Relaxed structures: CaSr on amorphous HfO2

The learned potential PET-MAD made the oxide and the electrode by melting and quenching. DFT then relaxed the atoms toward forces of 0.1 eV/Å.

A periodic stack of oxide and electrode (Ca12Hf42O84Sr12), relaxed in r2SCAN:
150
Lattice="10.5 0 0 0 10.5 0 0 0 26.1718" pbc="T T T"
Hf 1.232 0.618 0.318
O 8.621 0.605 0.335
Hf 0.848 4.234 0.276
O 0.509 9.25 0.331
Hf 7.444 3.918 0.53
O 7.077 9.101 0.464
O 2.892 7.709 0.592
Hf 4.638 5.983 0.727
O 6.731 5.803 1.038
O 9.182 7.725 1.051
O 5.543 1.496 1.206
Hf 3.802 3.006 1.182
Hf 0.849 7.535 1.377
O 2.533 0.048 1.792
Hf 7.322 7.574 1.821
O 1.926 3.437 1.926
O 9.961 3.929 1.875
O 5.193 7.565 1.886
Hf 4.069 9.247 1.887
Hf 9.062 1.948 1.998
O 0.336 0.954 2.16
O 4.196 4.838 2.262
O 7.34 3.251 2.496
O 0.776 6.067 2.835
O 7.859 0.667 3.106
O 0.1 8.571 3.095
Hf 6.045 1.65 3.22
O 4.157 2.512 3.158
O 2.668 8.402 3.212
O 4.941 10.254 3.386
Hf 1.219 10.21 3.528
Hf 0.729 4.012 3.574
O 8.033 6.189 3.586
O 7.157 8.55 3.574
O 9.493 2.753 4.061
Hf 4.26 4.299 4.241
Hf 9.99 6.985 4.297
Hf 8.066 4.233 4.54
O 6.113 3.452 4.625
O 2.435 5.071 4.627
O 4.908 6.253 4.625
Hf 2.891 7.133 4.709
O 10.161 0.098 4.769
Hf 8.053 10.001 4.85
O 2.596 0.204 5.008
O 10.02 5.054 4.99
Hf 6.742 7.155 5.122
O 6.353 0.849 5.18
O 1.239 2.77 5.259
Hf 4.606 9.988 5.413
O 8.829 8.124 5.492
O 1.067 7.309 5.568
O 7.395 5.557 6.048
O 3.712 8.32 5.976
Hf 9.77 1.868 6.053
O 3.969 3.266 6.063
O 6.353 8.938 6.052
O 8.027 2.986 6.239
Hf 2.504 1.752 6.467
Hf 5.783 2.398 6.45
O 8.566 0.288 6.701
O 4.439 0.855 6.897
Sr 1.301 5 7.009
Sr 0.088 9.103 7.095
O 0.806 0.932 7.212
Sr 7.991 4.541 8.248
Sr 7.033 10.076 8.482
Ca 0.49 1.78 9.327
Sr 4.332 2.506 10.185
Sr 2.608 8.938 10.504
Ca 1.143 5.082 11.494
Sr 5.548 6.408 11.538
Sr 9.164 8.683 12.087
Sr 8.072 2.807 12.39
Ca 1.441 1.204 13.165
Ca 5.279 10.242 13.491
Ca 2.223 7.71 14.325
Sr 4.207 3.877 14.626
Ca 6.874 7.071 15.264
Ca 0.091 4.115 15.423
Ca 8.834 0.36 15.571
Sr 2.343 0.456 17.164
Ca 10.214 7.299 17.502
Ca 3.624 7.449 17.975
Sr 7.037 4.124 18.117
Ca 3.076 3.692 18.625
Ca 10.033 2.552 18.999
O 1.529 8.052 19.101
O 3.623 1.366 19.431
O 3.236 5.74 19.426
O 0.704 0.567 19.511
O 9.191 8.02 19.503
O 7.276 2.463 20.01
Hf 0.196 9.178 20.109
O 4.858 3.77 20.16
O 1.395 3.136 20.264
O 4.501 7.906 20.304
Hf 1.604 6.426 20.45
Hf 5.416 1.864 20.545
Hf 4.984 5.796 20.483
O 9.388 4.014 20.568
O 7.102 5.424 20.626
Hf 9.196 6.296 20.644
Hf 2.093 1.332 20.786
O 6.075 10.324 21.135
Hf 4.257 9.382 21.543
O 2.061 9.72 21.535
O 0.371 7.664 21.574
Hf 7.744 3.708 21.702
O 9.636 9.936 21.871
O 3.873 1.022 21.974
O 2.063 5.187 22.036
Hf 0.397 3.952 22.06
O 7.356 7.826 22.187
O 6.218 2.448 22.331
Hf 7.679 9.719 22.254
O 4.615 5.935 22.429
O 9.349 5.479 22.603
O 1.485 2.06 22.656
O 9.141 2.78 22.943
Hf 0.704 9.204 23.224
O 4.859 8.671 23.279
O 6.783 4.755 23.433
Hf 6.239 6.745 23.508
O 3.701 3.536 23.745
O 2.138 7.486 23.829
Hf 3.05 1.567 23.865
Hf 2.806 5.447 23.862
Hf 5.644 3.212 24.103
O 0.911 4.6 24.209
O 9.923 8.069 24.231
O 7.572 10.184 24.178
O 5.005 1.242 24.448
O 2.335 10.128 24.389
O 10.277 0.173 24.529
Hf 9.514 6.038 24.508
O 7.721 6.903 24.827
Hf 9.144 1.978 24.854
O 4.632 6.649 24.919
Hf 3.526 8.487 24.9
O 7.148 2.358 25.227
O 9.016 4.306 25.469
Hf 8.998 9.193 25.738
Hf 6.302 0.39 25.82
O 2.812 1.888 25.917
O 0.273 2.338 25.961
O 5.339 3.97 26.129
O 2.874 4.841 26.076
O 4.609 9.703 26.138
O 0.389 6.183 26.156

A periodic stack of oxide and electrode (Ca12Hf42O84Sr12), relaxed in r2SCAN:
150
Lattice="10.5 0 0 0 10.5 0 0 0 25.7045" pbc="T T T"
Hf 3.157 9.025 0.056
Hf 8.215 9.376 0.176
Hf 5.322 6.667 0.435
O 1.81 0.17 0.567
O 9.719 7.964 0.562
O 4.663 2.835 0.829
O 6.893 0.502 1.009
O 4.308 0.104 1.065
O 1.476 5.318 1.101
O 6.697 8.319 1.099
O 6.857 5.346 1.281
O 1.618 8.058 1.314
O 1.986 2.715 1.437
O 9.438 4.901 1.505
O 10.028 2.166 1.626
O 4.251 7.999 1.742
O 4.183 5.277 1.763
O 8.978 9.898 2.069
Hf 2.642 0.868 2.408
Hf 0.564 3.902 2.358
Hf 2.703 6.629 2.367
Hf 5.672 9.622 2.383
Hf 8.357 1.31 2.527
O 7.329 3.104 2.491
Hf 5.378 3.716 2.452
Hf 10.396 8.455 2.55
Hf 8.075 5.121 3.048
O 1.177 10.022 3.003
O 0.789 6.805 3.442
O 6.702 0.579 3.517
O 3.885 10.15 3.506
O 4.197 2.628 3.59
O 2.089 4.654 3.598
O 8.562 6.934 3.664
O 9.637 4.061 3.947
O 6.155 5.075 3.977
O 1.69 1.763 4.088
O 3.109 7.267 4.3
O 5.929 8.773 4.266
O 9.28 1.278 4.355
O 9.913 9.002 4.582
Hf 0.606 0.078 4.901
Hf 2.89 3.177 5.022
Hf 1.604 5.99 5.208
Hf 3.974 8.919 5.195
Hf 6.915 10.343 5.345
Hf 9.954 2.917 5.63
Hf 8.858 7.485 5.574
O 3.511 5.015 5.803
Hf 5.531 5.644 5.811
O 1.098 4.019 5.917
O 2.209 9.795 5.889
O 0.081 6.818 6.317
O 5.146 10.414 6.299
O 4.803 7.433 6.387
O 7.381 6.328 6.463
O 8.025 9.114 6.498
O 0.181 1.231 6.605
O 7.316 1.413 6.568
O 3.453 2.283 6.754
Hf 5.465 1.958 7.127
O 5.712 4.012 7.055
Ca 2.187 0.666 7.808
Ca 8.896 0.611 8.044
Sr 6.226 8.23 8.111
Sr 7.861 4.556 8.296
Sr 3.419 4.4 8.404
Sr 0.586 7.592 8.736
Ca 5.823 0.716 10.468
Ca 0.515 4.464 11.201
Ca 3.823 7.562 11.331
Ca 2.557 1.017 11.809
Sr 7.896 7.534 11.779
Ca 5.761 4.096 11.982
Sr 9.343 0.887 12.068
Sr 0.902 7.796 13.922
Ca 2.687 4.206 14.387
Sr 5.832 0.582 14.473
Sr 9.023 4.138 14.736
Ca 5.379 6.881 14.882
Sr 1.652 0.724 15.862
Sr 8.712 7.436 17.437
Sr 5.677 3.789 17.699
Ca 2.387 7.113 17.666
O 1.934 0.92 18.264
Ca 8.993 1.562 18.262
Ca 1.179 3.871 18.3
O 0.187 7.95 18.755
O 3.204 3.538 19.134
O 3.08 8.74 19.079
Hf 1.322 9.67 19.182
O 4.835 0.206 19.301
O 7.526 0.434 19.337
Hf 3.442 1.597 19.543
O 7.459 3.056 19.567
O 1.773 5.79 19.624
O 8.794 5.785 19.594
O 6.921 8.222 19.555
O 10.267 2.786 19.819
O 10.048 10.497 19.914
Hf 4.904 8.908 20.105
O 4.638 6.873 20.163
Hf 3.718 5.12 20.324
Hf 6.663 6.338 20.315
Hf 0.178 6.819 20.433
Hf 6.242 1.598 20.46
Hf 8.82 4.008 20.651
Hf 8.243 9.644 20.661
O 2.024 0.397 20.862
O 1.221 8.329 21.266
Hf 0.172 1.372 21.393
O 4.25 1.736 21.423
O 9.045 7.833 21.442
O 6.355 10.039 21.463
O 7.436 5.117 21.828
O 10.235 5.346 21.852
O 1.585 2.978 21.997
O 4.072 8.977 22.001
O 4.406 4.662 22.068
O 8.953 0.38 22.173
O 6.424 7.391 22.173
O 6.808 2.522 22.304
O 9.464 2.861 22.324
Hf 2.196 9.402 22.595
Hf 3.022 1.835 22.998
Hf 8.294 6.745 23.027
Hf 5.837 9.045 23.225
O 1.181 0.648 23.25
Hf 0.494 4.123 23.339
Hf 5.843 4.161 23.305
Hf 8.236 1.685 23.635
O 4.556 2.667 24.008
O 6.668 0.277 24.123
O 7.776 8.38 24.098
O 3.777 0.112 24.168
O 1.801 5.365 24.237
O 7.086 5.612 24.321
O 1.76 8.349 24.293
O 9.671 5.836 24.438
O 1.893 2.848 24.591
O 9.743 3.174 24.76
O 4.826 8.181 24.79
O 7.09 2.963 24.913
O 4.705 5.148 24.861
O 9.322 0.526 25.075
Hf 5.338 1.285 25.379
Hf 0.882 6.847 25.4
Hf 0.554 1.568 25.612
Hf 8.278 4.554 25.564
Hf 3.067 4.336 25.681
